Relaxed structures: I41/amd SrCu2O2(100) on F-43m AlAs(110)

2 cells of SrCu2O2(100) on 5 of AlAs(110), with [010] along [001]; the film is strained by +4.6% and +1.9% in the plane and −2.1% along its normal. The learned potential PET-MAD placed the film on the substrate, for up to three pairs of terminations. DFT then relaxed up to 6 Å on each side of the interface, with the rest of the substrate held and the rest of the film rigid, and the same atoms of each slab alone.

The interface (45 Al, 45 As, 56 Cu, 56 O and 28 Sr atoms), relaxed in r2SCAN+rVV10:
230
Lattice="0 5.6672 0 -20.0365 0 0 0 0 50.4" pbc="T T F"
As -18.037 4.08 7.578
As -14.03 4.08 7.578
As -10.022 4.08 7.578
As -6.015 4.08 7.578
As -2.008 4.08 7.578
Al -16.033 5.238 8.258
Al -12.025 5.238 8.258
Al -8.018 5.238 8.258
Al -4.011 5.238 8.258
Al -0.003 5.238 8.258
Al -18.032 2.849 9.7
Al -14.025 2.849 9.7
Al -10.018 2.849 9.7
Al -6.01 2.849 9.7
Al -2.003 2.849 9.7
As -16.03 1.425 9.813
As -12.023 1.425 9.813
As -8.015 1.425 9.813
As -4.008 1.425 9.813
As -0.001 1.425 9.813
As -18.032 4.222 11.777
As -14.025 4.222 11.777
As -10.017 4.222 11.777
As -6.01 4.222 11.777
As -2.003 4.222 11.777
Al -16.028 5.653 11.816
Al -12.02 5.653 11.816
Al -8.013 5.653 11.816
Al -4.006 5.653 11.816
Al 0.002 5.653 11.816
As -16.029 1.417 13.799
As -12.022 1.417 13.799
As -8.015 1.417 13.799
As -4.007 1.417 13.799
As 0 1.417 13.799
Al -18.033 2.834 13.799
Al -14.026 2.834 13.799
Al -10.018 2.834 13.799
Al -6.011 2.834 13.799
Al -2.004 2.834 13.799
Al -16.029 0 15.803
Al -12.022 0 15.803
Al -8.015 0 15.803
Al -4.007 0 15.803
Al 0 0 15.803
As -18.033 4.25 15.803
As -14.026 4.25 15.803
As -10.018 4.25 15.803
As -6.011 4.25 15.803
As -2.004 4.25 15.803
As -16.029 1.417 17.807
As -12.022 1.417 17.807
As -8.015 1.417 17.807
As -4.007 1.417 17.807
As 0 1.417 17.807
Al -18.033 2.834 17.807
Al -14.026 2.834 17.807
Al -10.018 2.834 17.807
Al -6.011 2.834 17.807
Al -2.004 2.834 17.807
Al -20.019 5.629 19.722
Al -16.019 0.027 19.848
As -10.01 4.247 19.807
As -18.011 4.25 19.797
As -14.028 4.267 19.778
As -6.028 4.253 19.794
As -2.021 4.265 19.765
Al -4.034 5.654 19.801
Al -12.017 0.023 19.872
Al -8.026 0.034 19.887
As -20.024 1.514 21.632
Al -2.066 2.785 21.691
Al -17.955 2.845 21.804
Al -14.059 2.84 21.766
Al -10.01 2.834 21.824
Al -6.002 2.845 21.788
As -16.034 1.374 21.916
As -4.023 1.366 21.85
As -12.045 1.451 21.912
As -7.981 1.416 21.992
Al -20.024 5.273 23.002
As -10.012 4.488 23.609
As -1.981 4.15 23.714
As -14.147 4.132 23.752
As -18.127 4.187 23.849
Al -4.007 5.526 23.804
As -5.886 4.058 23.861
Al -12.239 5.584 23.886
Al -7.752 5.539 24.011
Al -16.076 5.564 23.956
Cu -1.107 2.724 25.248
Cu -10.275 2.97 25.221
O -16.335 0.477 25.592
O -12.297 0.262 25.671
O -7.601 0.277 25.769
Cu -3.655 1.054 26.192
Cu -13.429 1.638 26.232
Cu -13.461 4.351 26.151
Sr -17.051 2.623 26.293
Sr -7.248 2.676 26.285
Cu -3.545 3.866 26.295
O -19.851 2.125 26.445
Sr -0.07 5.382 26.405
O -4.75 2.452 26.528
O -2.482 5.389 26.579
Sr -9.958 5.633 26.559
O -9.713 2.314 26.833
O -14.586 2.957 26.777
Cu -15.499 0.058 27.195
Cu -6.381 5.593 27.238
Cu -1.063 2.497 27.757
Cu -11.182 2.72 27.826
O -5.182 5.402 28.667
Cu -18.711 1.232 28.914
O -17.5 2.651 28.923
Cu -18.709 4.038 28.934
O -14.914 5.548 28.941
Cu -8.556 1.25 28.987
O -7.399 2.707 28.97
Sr -4.911 2.697 28.969
O -2.398 2.737 29.011
Cu -8.571 4.134 28.986
Sr -2.522 5.42 29.024
O -19.898 5.45 28.965
Sr -14.921 2.802 29.078
O -12.455 2.998 29.106
Sr -12.482 5.546 29.06
O -9.813 5.518 29.065
Cu -6.331 5.523 30.107
Cu -16.216 5.582 30.224
Cu -1.137 2.644 30.335
Cu -11.187 2.737 30.39
Cu -13.637 1.258 31.629
Cu -3.619 1.258 31.629
O -19.88 2.539 31.629
O -9.862 2.539 31.629
Sr -17.396 2.642 31.628
Sr -7.377 2.642 31.628
O -14.835 2.682 31.629
O -4.817 2.682 31.629
Cu -13.626 4.092 31.629
Cu -3.608 4.092 31.629
Sr -19.883 5.544 31.629
O -12.429 5.51 31.628
Sr -9.865 5.544 31.629
O -2.411 5.51 31.628
O -17.403 5.651 31.63
O -7.384 5.651 31.63
Cu -11.129 2.676 32.955
Cu -1.111 2.676 32.955
Cu -16.135 5.51 32.953
Cu -6.117 5.51 32.953
Cu -18.635 1.258 34.282
Cu -8.617 1.258 34.282
O -17.439 2.677 34.281
Sr -14.874 2.711 34.282
O -7.42 2.677 34.281
Sr -4.856 2.711 34.282
O -12.393 2.818 34.283
O -2.375 2.818 34.283
Cu -18.646 4.092 34.282
Cu -8.628 4.092 34.282
O -14.871 5.372 34.282
O -4.853 5.372 34.282
O -19.845 5.515 34.282
Sr -12.386 5.476 34.281
O -9.826 5.515 34.282
Sr -2.368 5.476 34.281
Cu -11.126 2.676 35.606
Cu -1.108 2.676 35.606
Cu -16.138 5.51 35.608
Cu -6.12 5.51 35.608
Cu -13.637 1.258 36.935
Cu -3.619 1.258 36.935
O -19.88 2.539 36.934
O -9.862 2.539 36.934
Sr -17.396 2.642 36.934
Sr -7.377 2.642 36.934
O -14.835 2.682 36.935
O -4.817 2.682 36.935
Cu -13.626 4.092 36.935
Cu -3.608 4.092 36.935
Sr -19.883 5.544 36.935
O -12.429 5.51 36.934
Sr -9.865 5.544 36.935
O -2.411 5.51 36.934
O -17.403 5.651 36.936
O -7.384 5.651 36.936
Cu -11.171 2.664 38.196
Cu -1.153 2.664 38.196
Cu -16.169 5.508 38.29
Cu -6.15 5.508 38.29
Cu -18.718 1.285 39.612
Cu -8.699 1.285 39.612
O -17.485 2.691 39.583
Sr -14.889 2.737 39.605
O -7.467 2.691 39.583
Sr -4.871 2.737 39.605
O -12.364 2.773 39.556
O -2.346 2.773 39.556
Cu -18.694 4.106 39.604
Cu -8.676 4.106 39.604
O -19.918 5.516 39.595
Sr -12.462 5.494 39.592
O -9.9 5.516 39.595
Sr -2.444 5.494 39.592
O -14.977 5.361 39.679
O -4.959 5.361 39.679
Cu -10.833 2.725 40.672
Cu -0.815 2.725 40.672
Cu -16.326 5.533 40.949
Cu -6.307 5.533 40.949
O -14.869 2.707 42.126
O -4.851 2.707 42.126
O -12.541 5.543 42.128
O -2.523 5.543 42.128
O -17.641 0.107 42.166
O -7.623 0.107 42.166
Sr -17.387 2.594 42.208
Sr -7.369 2.594 42.208
Sr -20.003 5.525 42.211
Sr -9.985 5.525 42.211
Cu -13.688 1.305 42.296
Cu -3.67 1.305 42.296
O -19.94 2.772 42.335
O -9.922 2.772 42.335
Cu -13.694 4.114 42.302
Cu -3.675 4.114 42.302
Cu -11.763 2.712 42.836
Cu -1.745 2.712 42.836

The strained slab of I41/amd SrCu2O2(100) alone (56 Cu, 56 O and 28 Sr atoms), relaxed in r2SCAN+rVV10:
140
Lattice="0 5.6672 0 -20.0365 0 0 0 0 30.24" pbc="T T F"
Cu -11.748 2.7 6.618
Cu -1.73 2.7 6.618
Cu -13.674 1.313 7.102
Cu -3.656 1.313 7.102
O -19.934 2.787 7.063
O -9.916 2.787 7.063
Cu -13.679 4.09 7.095
Cu -3.661 4.09 7.095
O -17.659 0.114 7.249
O -7.641 0.114 7.249
Sr -17.386 2.579 7.219
Sr -7.368 2.579 7.219
Sr -20.011 5.498 7.216
Sr -9.993 5.498 7.216
O -14.858 2.699 7.262
O -4.839 2.698 7.262
O -12.555 5.537 7.267
O -2.537 5.537 7.267
Cu -16.338 5.537 8.461
Cu -6.319 5.536 8.461
Cu -10.806 2.72 8.755
Cu -0.788 2.72 8.755
O -14.975 5.376 9.717
O -4.957 5.376 9.717
Cu -18.709 1.269 9.78
Cu -8.691 1.269 9.78
O -17.48 2.68 9.809
Sr -14.888 2.725 9.823
O -12.364 2.744 9.841
O -7.462 2.68 9.809
Sr -4.869 2.725 9.823
O -2.346 2.744 9.841
Cu -18.692 4.092 9.794
Cu -8.674 4.092 9.794
O -19.911 5.503 9.804
Sr -12.462 5.497 9.836
O -9.893 5.503 9.804
Sr -2.444 5.497 9.836
Cu -16.177 5.511 11.101
Cu -6.158 5.511 11.101
Cu -11.172 2.658 11.212
Cu -1.154 2.658 11.212
Cu -13.632 1.255 12.469
Cu -3.614 1.255 12.469
O -19.875 2.535 12.469
O -9.857 2.535 12.469
Sr -17.391 2.639 12.468
Sr -7.372 2.639 12.468
O -14.831 2.678 12.469
O -4.812 2.678 12.469
Cu -13.621 4.089 12.469
Cu -3.603 4.089 12.469
Sr -19.878 5.541 12.469
O -12.424 5.507 12.468
Sr -9.86 5.541 12.469
O -2.406 5.507 12.468
O -17.398 5.648 12.47
O -7.379 5.648 12.47
Cu -11.124 2.673 13.795
Cu -1.106 2.673 13.795
Cu -16.13 5.506 13.793
Cu -6.112 5.506 13.793
Cu -18.631 1.255 15.122
Cu -8.612 1.255 15.122
O -17.434 2.673 15.121
Sr -14.869 2.707 15.122
O -7.415 2.673 15.121
Sr -4.851 2.707 15.122
O -12.389 2.814 15.123
O -2.37 2.814 15.123
Cu -18.641 4.088 15.122
Cu -8.623 4.088 15.122
O -14.866 5.369 15.122
O -4.848 5.369 15.122
O -19.84 5.512 15.122
Sr -12.382 5.472 15.121
O -9.822 5.512 15.122
Sr -2.363 5.472 15.121
Cu -11.121 2.673 16.446
Cu -1.103 2.673 16.446
Cu -16.133 5.506 16.448
Cu -6.115 5.506 16.448
Cu -13.632 1.255 17.775
Cu -3.614 1.255 17.775
O -19.875 2.535 17.774
O -9.857 2.535 17.774
Sr -17.391 2.639 17.774
Sr -7.372 2.639 17.774
O -14.831 2.678 17.775
O -4.812 2.678 17.775
Cu -13.621 4.089 17.775
Cu -3.603 4.089 17.775
Sr -19.878 5.541 17.775
O -12.424 5.507 17.774
Sr -9.86 5.541 17.775
O -2.406 5.507 17.774
O -17.398 5.648 17.776
O -7.379 5.648 17.776
Cu -11.166 2.661 19.036
Cu -1.148 2.661 19.036
Cu -16.164 5.504 19.13
Cu -6.145 5.504 19.13
O -17.48 2.688 20.423
Sr -14.884 2.733 20.445
O -7.462 2.688 20.423
Sr -4.866 2.733 20.445
O -12.359 2.769 20.396
O -2.341 2.769 20.396
Cu -18.689 4.103 20.444
Cu -8.671 4.103 20.444
O -19.913 5.513 20.435
Sr -12.457 5.49 20.432
O -9.895 5.513 20.435
Sr -2.439 5.49 20.432
Cu -18.713 1.281 20.453
Cu -8.694 1.281 20.453
O -14.972 5.358 20.519
O -4.954 5.358 20.519
Cu -10.829 2.721 21.512
Cu -0.81 2.721 21.512
Cu -16.321 5.529 21.789
Cu -6.302 5.529 21.789
O -17.636 0.103 23.006
O -7.618 0.103 23.006
Sr -17.382 2.59 23.048
Sr -7.364 2.59 23.048
O -14.864 2.703 22.967
O -4.846 2.703 22.967
O -12.536 5.54 22.968
O -2.518 5.54 22.968
Cu -13.684 1.302 23.136
Cu -3.665 1.302 23.136
Cu -13.689 4.11 23.142
Cu -3.67 4.11 23.142
Sr -19.998 5.522 23.051
Sr -9.98 5.522 23.051
O -19.935 2.769 23.175
O -9.917 2.769 23.175
Cu -11.759 2.709 23.676
Cu -1.74 2.709 23.676
